Relaxed structures: P63/mmc Ti2AlN(0001) on F-43m BN(111)A

3 cells of Ti2AlN(0001) on 4 of BN(111)A, with [01-10] along [10-1]; the film is strained by −0.9% and −0.9% in the plane and +0.6% along its normal. The learned potential PET-MAD placed the film on the substrate, for up to three pairs of terminations. DFT then relaxed up to 6 Å on each side of the interface, with the rest of the substrate held and the rest of the film rigid, and the same atoms of each slab alone.

The interface (6 Al, 36 B, 42 N and 12 Ti atoms), relaxed in r2SCAN+rVV10:
96
Lattice="5.1061 0 0 2.5531 4.422 0 0 0 44.8" pbc="T T F"
N 0.009 0.008 6.904
N 2.545 0.007 6.906
N 1.276 2.204 6.907
B 1.278 0.739 7.322
B 3.83 0.449 7.405
B 2.302 3.096 7.403
B 5.358 3.095 7.406
N 3.831 0.761 8.934
N 2.576 2.936 8.933
N 5.086 2.936 8.934
N 1.278 0.737 8.976
B 2.543 1.467 9.454
B 5.119 1.468 9.454
B 3.831 3.698 9.454
B 6.385 3.684 9.473
N 2.553 1.474 11.018
N 5.106 1.474 11.018
N 3.83 3.685 11.018
N 6.383 3.685 11.018
B 0 0 11.539
B 2.553 0 11.539
B 1.277 2.211 11.539
B 3.83 2.211 11.539
N 0 0 13.102
N 2.553 0 13.102
N 1.277 2.211 13.102
N 3.83 2.211 13.102
B 1.276 0.737 13.623
B 3.83 0.737 13.623
B 2.553 2.948 13.623
B 5.106 2.948 13.623
N 1.276 0.737 15.187
N 3.83 0.737 15.187
N 2.553 2.948 15.187
N 5.106 2.948 15.187
B 2.553 1.474 15.708
B 5.106 1.474 15.708
B 3.83 3.685 15.708
B 6.383 3.685 15.708
N 2.553 1.474 17.271
N 5.106 1.474 17.271
N 3.83 3.685 17.271
N 6.383 3.685 17.271
B 0 0 17.793
B 2.553 0 17.793
B 1.277 2.211 17.793
B 3.83 2.211 17.793
N 0 0 19.356
N 2.553 0 19.356
N 1.277 2.211 19.356
N 3.83 2.211 19.356
B 1.276 0.737 19.877
B 3.83 0.737 19.877
B 2.553 2.948 19.877
B 5.106 2.948 19.877
N 1.278 0.737 21.442
N 3.83 0.738 21.442
N 2.552 2.948 21.442
N 5.106 2.948 21.433
B 2.553 1.474 21.96
B 5.108 1.479 21.958
B 3.833 3.681 21.958
B 6.378 3.684 21.958
N 2.553 1.475 23.545
N 5.11 1.483 23.528
N 3.835 3.679 23.528
N 6.375 3.685 23.528
B 0.001 0.001 24.034
B 3.832 2.219 24.041
B 6.374 2.21 24.034
B 5.112 4.417 24.034
N 0.004 0.001 25.508
Ti 1.638 0.006 26.576
Ti 4.29 1.417 26.577
Ti 1.748 3.007 26.576
N 0.853 1.473 27.771
N 3.41 2.955 27.768
N 5.967 4.42 27.77
Ti 2.56 1.477 28.928
Ti 5.111 2.949 28.927
Ti 2.559 4.421 28.95
Al 4.263 1.473 31.176
Al 1.709 2.947 31.176
Al 4.263 4.421 31.176
Ti 2.561 1.472 33.389
Ti 5.114 2.946 33.389
Ti 2.561 4.42 33.389
N 0.86 1.471 34.562
N 3.413 2.945 34.562
N 5.966 4.419 34.562
Ti 4.266 1.469 35.74
Ti 1.712 2.943 35.74
Ti 4.266 4.417 35.74
Al 2.57 1.467 37.974
Al 5.123 2.941 37.974
Al 2.57 4.415 37.974

The strained slab of P63/mmc Ti2AlN(0001) alone (6 Al, 6 N and 12 Ti atoms), relaxed in r2SCAN+rVV10:
24
Lattice="5.1061 0 0 2.5531 4.422 0 0 0 25.6" pbc="T T F"
Ti 1.713 0.015 7.12
Ti 4.266 1.488 7.12
Ti 1.713 2.962 7.12
N 3.413 0.018 8.264
N 5.966 1.492 8.264
N 3.413 2.966 8.264
Ti 5.114 0.02 9.435
Ti 2.561 1.494 9.435
Ti 5.114 2.968 9.435
Al 1.711 0.018 11.683
Al 4.264 1.492 11.683
Al 6.818 2.966 11.683
Ti 0.01 0.016 13.895
Ti 2.563 1.49 13.895
Ti 5.116 2.964 13.895
N 3.414 0.016 15.069
N 0.862 1.49 15.069
N 3.414 2.964 15.069
Ti 1.714 0.014 16.246
Ti 4.268 1.488 16.246
Ti 1.714 2.962 16.246
Al 0.019 0.012 18.481
Al 2.572 1.486 18.481
Al 5.125 2.96 18.481

The interface (6 Al, 36 B, 42 N and 12 Ti atoms), relaxed in r2SCAN+rVV10:
96
Lattice="5.1061 0 0 2.5531 4.422 0 0 0 44.8" pbc="T T F"
B 5.101 2.946 6.952
N 3.9 2.254 7.644
N 5.106 4.34 7.649
N 5.106 0 7.668
N 6.309 2.256 7.653
B 1.223 0.707 8.048
B 3.883 0.707 8.045
B 2.553 3.011 8.047
B 5.117 2.956 8.517
N 1.283 0.735 9.773
N 3.827 0.738 9.773
N 2.552 2.942 9.772
N 5.104 2.949 9.926
B 5.107 1.438 10.328
B 2.556 1.473 10.285
B 3.797 3.699 10.332
B 6.413 3.703 10.331
N 2.553 1.474 11.883
N 5.106 1.474 11.883
N 3.83 3.685 11.883
N 6.383 3.685 11.883
B 0 0 12.404
B 2.553 0 12.404
B 1.277 2.211 12.404
B 3.83 2.211 12.404
N 0 0 13.967
N 2.553 0 13.967
N 1.277 2.211 13.967
N 3.83 2.211 13.967
B 1.276 0.737 14.488
B 3.83 0.737 14.488
B 2.553 2.948 14.488
B 5.106 2.948 14.488
N 1.276 0.737 16.052
N 3.83 0.737 16.052
N 2.553 2.948 16.052
N 5.106 2.948 16.052
B 2.553 1.474 16.573
B 5.106 1.474 16.573
B 3.83 3.685 16.573
B 6.383 3.685 16.573
N 2.553 1.474 18.136
N 5.106 1.474 18.136
N 3.83 3.685 18.136
N 6.383 3.685 18.136
B 0 0 18.657
B 2.553 0 18.657
B 1.277 2.211 18.657
B 3.83 2.211 18.657
N 0 0 20.221
N 2.553 0 20.221
N 1.277 2.211 20.221
N 3.83 2.211 20.221
B 1.276 0.737 20.742
B 3.83 0.737 20.742
B 2.553 2.948 20.742
B 5.106 2.948 20.742
N 1.269 0.737 22.305
N 3.828 0.724 22.306
N 2.559 2.946 22.302
N 5.106 2.947 22.309
B 2.552 1.469 22.776
B 5.092 1.462 22.839
B 3.824 3.698 22.837
B 6.4 3.674 22.84
N 2.552 1.468 24.372
N 5.074 1.508 24.411
N 6.367 3.636 24.399
N 3.873 3.691 24.39
B 6.353 2.177 24.782
B 3.813 2.258 24.782
B 5.146 4.401 24.782
Ti 2.566 4.399 25.965
Ti 2.557 1.458 26.613
Ti 5.115 2.921 26.605
N 4.278 1.432 27.706
N 1.721 2.94 27.724
N 4.254 4.398 27.73
Ti 0.843 1.416 28.867
Ti 3.398 2.955 28.87
Ti 6.008 4.401 28.865
Al 2.569 1.447 31.119
Al 5.122 2.921 31.119
Al 2.569 4.395 31.119
Ti 0.867 1.446 33.331
Ti 3.42 2.92 33.331
Ti 5.973 4.394 33.331
N 4.272 1.445 34.505
N 1.719 2.919 34.505
N 4.272 4.393 34.505
Ti 2.572 1.443 35.682
Ti 5.125 2.917 35.682
Ti 2.572 4.391 35.682
Al 0.876 1.441 37.916
Al 3.43 2.915 37.916
Al 5.983 4.389 37.916
